Relaxed structures: I-42d AgGaSe2(101) on I-42d CuInSe2(101)

1 cell of AgGaSe2(101) on 1 of CuInSe2(101), with [010] along [010]; the film is strained by +4.0% and −3.3% in the plane and +0.3% along its normal. The learned potential PET-MAD placed the film on the substrate, for up to three pairs of terminations. DFT then relaxed up to 6 Å on each side of the interface, with the rest of the substrate held and the rest of the film rigid, and the same atoms of each slab alone.

The interface (10 Ag, 10 Cu, 10 Ga, 10 In and 40 Se atoms), relaxed in r2SCAN+rVV10:
80
Lattice="5.7861 0 0 2.893 6.4874 0 0 0 64" pbc="T T F"
Se 7.171 5.8 6.513
Se 4.601 3.359 7.682
In 3.33 1.174 7.889
In 2.916 5.156 8.456
Se 1.32 0.78 9.417
Cu 5.642 2.715 9.739
Se 7.078 4.567 10.451
Cu 2.911 0.029 11.08
Se 4.328 1.921 11.608
In 2.893 3.944 12.402
Se 4.514 5.888 13.05
In 5.786 1.345 13.697
Se 7.233 3.368 14.501
Cu 5.786 5.234 14.992
Se 4.165 0.691 15.639
Cu 2.893 2.635 16.287
Se 4.34 4.502 16.778
In 5.786 0.037 17.581
Se 1.621 1.981 18.229
In 5.786 3.926 18.876
Se 7.233 5.948 19.68
Cu 2.893 1.327 20.171
Se 4.165 3.271 20.818
Cu 2.893 5.216 21.465
Se 1.446 0.595 21.956
In 5.786 2.617 22.76
Se 7.407 4.561 23.407
In 2.893 0.018 24.055
Se 4.34 2.041 24.859
Cu 2.893 3.907 25.35
Se 4.165 5.852 25.997
Cu 5.782 1.303 26.644
Se 1.449 3.162 27.13
In 5.791 5.189 27.922
Se 4.524 0.632 28.587
In 2.898 2.575 29.222
Se 4.344 4.599 30.008
Cu 8.645 6.431 30.552
Se 1.302 1.865 31.173
Cu 5.806 3.825 31.786
Se 7.163 5.761 32.335
Ga 2.835 1.198 32.938
Se 4.195 3.168 33.487
Ga 2.88 5.108 34.161
Se 1.43 0.476 34.761
Ag 5.769 2.536 35.486
Se 7.381 4.524 36.137
Ag 2.967 0.03 36.857
Se 4.307 2.139 37.633
Ga 2.88 4.041 38.133
Se 4.143 6.018 38.787
Ga 5.772 1.506 39.444
Se 7.199 3.409 39.943
Ag 5.804 5.487 40.763
Se 4.467 1.02 41.42
Ag 2.911 3.042 42.075
Se 4.307 5.119 42.897
Ga 5.773 0.533 43.397
Se 1.25 2.51 44.051
Ga 5.772 4.486 44.708
Se 7.199 6.388 45.206
Ag 2.911 1.979 46.027
Se 4.467 4 46.684
Ag 2.911 6.022 47.339
Se 1.414 1.611 48.161
Ga 5.773 3.513 48.661
Se 7.036 5.49 49.315
Ga 2.879 0.978 49.971
Se 4.306 2.881 50.47
Ag 2.911 4.959 51.291
Se 1.574 0.492 51.948
Ag 5.804 2.514 52.603
Se 7.205 4.56 53.43
Ga 5.754 6.432 53.92
Se 4.114 1.948 54.536
Ga 2.805 3.879 55.323
Se 4.17 5.919 55.69
Ag 6.089 1.932 56.181
Ag 5.943 4.739 56.943
Se 2.051 3.276 57.497

The strained slab of I-42d AgGaSe2(101) alone (10 Ag, 10 Ga and 20 Se atoms), relaxed in r2SCAN+rVV10:
40
Lattice="5.7861 0 0 2.893 6.4874 0 0 0 38.4" pbc="T T F"
Se 7.153 5.791 6.689
Se 4.176 3.217 7.494
Ga 3.236 1.064 7.806
Ga 2.87 5.057 8.379
Se 1.296 0.575 9.044
Ag 5.6 2.713 9.628
Se 7.385 4.53 10.382
Ag 2.933 0.051 11.031
Se 4.309 2.143 11.866
Ga 2.882 4.045 12.366
Se 4.145 6.022 13.02
Ga 5.775 1.51 13.676
Se 7.202 3.413 14.175
Ag 5.806 5.49 14.995
Se 4.469 1.024 15.653
Ag 2.913 3.046 16.308
Se 4.309 5.123 17.13
Ga 5.775 0.537 17.63
Se 1.252 2.514 18.284
Ga 5.775 4.49 18.94
Se 7.202 6.392 19.439
Ag 2.913 1.983 20.259
Se 4.469 4.004 20.917
Ag 2.913 6.026 21.572
Se 1.416 1.615 22.394
Ga 5.775 3.517 22.893
Se 7.038 5.494 23.548
Ga 2.882 0.982 24.204
Se 4.309 2.885 24.703
Ag 2.913 4.963 25.523
Se 1.576 0.496 26.181
Ag 5.806 2.518 26.836
Se 7.207 4.563 27.663
Ga 5.756 6.436 28.152
Se 4.116 1.952 28.768
Ga 2.807 3.882 29.555
Se 4.172 5.922 29.922
Ag 6.091 1.936 30.414
Ag 5.945 4.743 31.175
Se 2.054 3.279 31.729

The interface (10 Ag, 10 Cu, 10 Ga, 10 In and 40 Se atoms), relaxed in r2SCAN+rVV10:
80
Lattice="5.7861 0 0 2.893 6.4874 0 0 0 64.8" pbc="T T F"
Se 1.609 2.059 6.784
Cu 5.787 0.679 7.557
Cu 6.081 3.376 8.152
Se 7.09 5.729 8.331
In 2.775 1.387 8.975
Se 4.431 3.284 9.79
In 2.871 5.309 10.379
Se 1.455 0.802 11.181
Cu 5.786 2.654 11.673
Se 7.058 4.598 12.321
Cu 2.893 0.055 12.968
Se 4.34 1.922 13.459
In 2.893 3.944 14.263
Se 4.514 5.888 14.91
In 5.786 1.345 15.558
Se 7.233 3.368 16.361
Cu 5.786 5.234 16.852
Se 4.165 0.691 17.5
Cu 2.893 2.635 18.147
Se 4.34 4.502 18.638
In 5.786 0.037 19.442
Se 1.621 1.981 20.089
In 5.786 3.926 20.736
Se 7.233 5.948 21.54
Cu 2.893 1.327 22.031
Se 4.165 3.271 22.678
Cu 2.893 5.216 23.326
Se 1.446 0.595 23.817
In 5.786 2.617 24.621
Se 7.407 4.561 25.268
In 2.893 0.018 25.915
Se 4.331 2.049 26.709
Cu 2.861 3.888 27.224
Se 4.14 5.844 27.828
Cu 5.803 1.321 28.466
Se 1.447 3.166 29.037
In 5.762 5.196 29.755
Se 4.451 0.681 30.358
In 2.899 2.603 31.149
Se 4.381 4.592 31.852
Ag 5.615 0.002 32.598
Se 1.491 1.98 33.257
Ag 5.816 4.007 33.994
Se 7.124 6.142 34.761
Ga 2.784 1.542 35.236
Se 4.055 3.509 35.884
Ga 2.811 5.483 36.556
Se 1.344 0.885 37.058
Ag 5.714 2.945 37.851
Se 7.291 4.949 38.521
Ag 2.842 0.483 39.176
Se 4.238 2.56 39.998
Ga 2.811 4.462 40.497
Se 4.074 6.439 41.151
Ga 5.703 1.927 41.808
Se 7.13 3.829 42.307
Ag 5.735 5.907 43.127
Se 4.398 1.441 43.785
Ag 2.842 3.463 44.44
Se 4.238 5.54 45.261
Ga 5.704 0.954 45.761
Se 6.967 2.931 46.415
Ga 5.703 4.907 47.072
Se 4.237 0.322 47.571
Ag 2.841 2.4 48.391
Se 4.398 4.421 49.048
Ag 8.628 6.443 49.703
Se 1.345 2.032 50.525
Ga 5.704 3.934 51.025
Se 6.967 5.911 51.679
Ga 2.81 1.399 52.336
Se 4.237 3.301 52.834
Ag 2.873 5.393 53.655
Se 1.528 0.913 54.319
Ag 5.542 2.74 55.063
Se 7.014 4.877 55.652
Ga 2.802 0.392 56.332
Ga 3.164 4.387 56.91
Se 4.118 2.236 57.215
Se 4.183 6.155 58.027

The strained slab of I-42d AgGaSe2(101) alone (10 Ag, 10 Ga and 20 Se atoms), relaxed in r2SCAN+rVV10:
40
Lattice="5.7861 0 0 2.893 6.4874 0 0 0 38.4" pbc="T T F"
Se 1.964 2.185 6.685
Ag 5.838 0.736 7.215
Ag 5.991 3.541 7.98
Se 6.984 6.024 8.478
Ga 2.72 1.566 8.846
Se 4.028 3.496 9.633
Ga 2.781 5.501 10.247
Se 1.335 0.888 10.736
Ag 5.726 2.941 11.567
Se 7.278 4.96 12.221
Ag 2.829 0.495 12.876
Se 4.225 2.572 13.698
Ga 2.798 4.473 14.198
Se 4.061 6.45 14.852
Ga 5.691 1.938 15.508
Se 7.118 3.841 16.007
Ag 5.722 5.919 16.828
Se 4.385 1.452 17.485
Ag 2.829 3.475 18.14
Se 4.225 5.551 18.962
Ga 5.691 0.966 19.462
Se 6.954 2.943 20.116
Ga 5.691 4.918 20.772
Se 4.224 0.333 21.271
Ag 2.829 2.411 22.091
Se 4.385 4.432 22.749
Ag 8.615 6.454 23.404
Se 1.332 2.044 24.226
Ga 5.691 3.945 24.726
Se 6.954 5.922 25.38
Ga 2.798 1.41 26.036
Se 4.224 3.313 26.535
Ag 2.86 5.404 27.355
Se 1.516 0.924 28.02
Ag 5.529 2.751 28.763
Se 7.002 4.889 29.352
Ga 2.789 0.403 30.033
Ga 3.152 4.398 30.611
Se 4.105 2.247 30.915
Se 4.17 6.167 31.727

The interface (10 Ag, 10 Cu, 10 Ga, 10 In and 40 Se atoms), relaxed in r2SCAN+rVV10:
80
Lattice="5.7861 0 0 2.893 6.4874 0 0 0 64.8" pbc="T T F"
Se 1.609 2.059 6.769
Cu 5.787 0.679 7.543
Cu 6.081 3.376 8.138
Se 7.09 5.729 8.317
In 2.775 1.387 8.961
Se 4.431 3.284 9.776
In 2.871 5.309 10.365
Se 1.455 0.802 11.167
Cu 5.786 2.654 11.659
Se 7.058 4.598 12.307
Cu 2.893 0.055 12.954
Se 4.34 1.922 13.445
In 2.893 3.944 14.249
Se 4.514 5.888 14.896
In 5.786 1.345 15.543
Se 7.233 3.368 16.347
Cu 5.786 5.234 16.838
Se 4.165 0.691 17.485
Cu 2.893 2.635 18.133
Se 4.34 4.502 18.624
In 5.786 0.037 19.428
Se 1.621 1.981 20.075
In 5.786 3.926 20.722
Se 7.233 5.948 21.526
Cu 2.893 1.327 22.017
Se 4.165 3.271 22.664
Cu 2.893 5.216 23.312
Se 1.446 0.595 23.803
In 5.786 2.617 24.607
Se 7.407 4.561 25.254
In 2.893 0.018 25.901
Se 4.34 2.036 26.697
Cu 2.896 3.9 27.19
Se 4.163 5.841 27.844
Cu 5.721 1.272 28.512
Se 1.435 3.134 28.951
In 5.846 5.208 29.735
Se 4.556 0.601 30.476
In 2.903 2.497 31.003
Se 4.258 4.612 31.77
Se 1.272 1.847 32.995
Ga 5.743 3.866 33.565
Se 7.105 5.817 33.919
Ga 2.915 1.188 34.74
Se 4.298 3.099 35.334
Ag 2.779 5.17 35.965
Se 1.584 0.615 36.679
Ag 5.868 2.619 37.396
Se 7.2 4.734 38.172
Ga 2.88 0.149 38.671
Se 4.143 2.126 39.326
Ga 2.88 4.101 39.982
Se 4.306 6.003 40.481
Ag 5.804 1.594 41.301
Se 7.36 3.615 41.959
Ag 5.804 5.637 42.614
Se 4.307 1.227 43.436
Ga 2.88 3.128 43.935
Se 4.143 5.105 44.59
Ga 5.772 0.593 45.246
Se 1.413 2.496 45.745
Ag 5.804 4.574 46.565
Se 4.467 0.107 47.223
Ag 2.911 2.13 47.878
Se 4.307 4.206 48.699
Ga 2.88 6.108 49.199
Se 1.25 1.598 49.853
Ga 5.772 3.573 50.51
Se 7.199 5.476 51.008
Ag 2.911 1.066 51.829
Se 4.467 3.087 52.486
Ag 2.911 5.109 53.141
Se 1.419 0.667 53.968
Ga 5.754 2.54 54.458
Se 7.007 4.543 55.074
Ga 5.698 6.473 55.861
Se 4.17 2.026 56.228
Ag 3.196 4.527 56.719
Ag 5.943 0.847 57.481
Se 4.944 5.87 58.035
